Relaxed point defects in CuN3W2 (P-6m2)

Each is one defect in a periodic cell, named by the atoms that it adds and removes. Nearby atoms may have rearranged, and its site needn't be the most stable one. Unless it was free, the lattice is the bulk crystal's, which may come from another functional.

One N vacancy (Cu12N35W24), relaxed in r2SCAN:
71
Lattice="8.6433 4.9902 0 -8.6433 4.9902 0 28.811 0 8.9852" pbc="T T T"
Cu -1.418 2.475 0.002
Cu 1.42 2.472 0.004
Cu -5.79 4.981 0.002
Cu 5.792 4.984 0.004
Cu -1.435 7.514 0.002
Cu 1.431 7.515 0.004
Cu 8.643 4.99 0.227
N 4.314 2.493 1.859
N 7.209 2.501 1.86
N 10.079 2.5 1.862
N 0.002 4.998 1.859
N 2.881 4.99 1.864
N 5.769 4.992 1.862
N 11.516 4.993 1.86
N 14.406 4.99 1.858
N 4.327 7.48 1.859
N 7.205 7.477 1.86
N 10.082 7.479 1.862
W 7.199 4.157 3.045
W 10.087 4.156 3.045
W 8.644 6.658 3.045
W 8.644 1.673 3.074
W 11.528 1.664 3.076
W 4.321 4.155 3.076
W 12.966 4.154 3.07
W 15.85 4.161 3.07
W 5.77 6.649 3.074
W 11.516 6.649 3.074
W 14.401 6.655 3.07
W 10.082 9.151 3.076
N 10.081 2.501 4.493
N 12.967 2.491 4.491
N 15.853 2.488 4.49
N 5.769 4.99 4.493
N 8.643 4.99 4.455
N 11.515 4.988 4.49
N 14.406 4.99 4.482
N 17.289 4.994 4.491
N 20.168 4.99 4.495
N 10.08 7.48 4.493
N 12.96 7.486 4.491
N 15.849 7.495 4.49
W 17.288 1.658 5.9
W 20.166 1.662 5.912
W 12.963 4.157 5.906
W 15.848 4.158 5.906
W 18.733 4.161 5.923
W 21.603 4.163 5.923
W 24.493 4.162 5.9
W 20.167 6.647 5.923
W 14.405 6.656 5.906
W 17.286 6.656 5.912
W 23.051 6.653 5.912
W 18.722 9.15 5.9
N 18.722 2.494 7.123
N 21.607 2.495 7.126
N 24.485 2.502 7.119
N 14.406 4.99 7.119
N 17.287 4.991 7.126
N 23.052 4.986 7.123
N 25.93 4.99 7.112
N 28.807 4.983 7.119
N 18.729 7.49 7.123
N 21.609 7.485 7.126
N 24.498 7.486 7.119
N 20.168 4.99 7.179
Cu 24.492 2.496 8.981
Cu 25.93 4.99 8.978
Cu 28.809 4.992 8.981
Cu 31.692 4.99 8.983
Cu 24.489 7.482 8.981
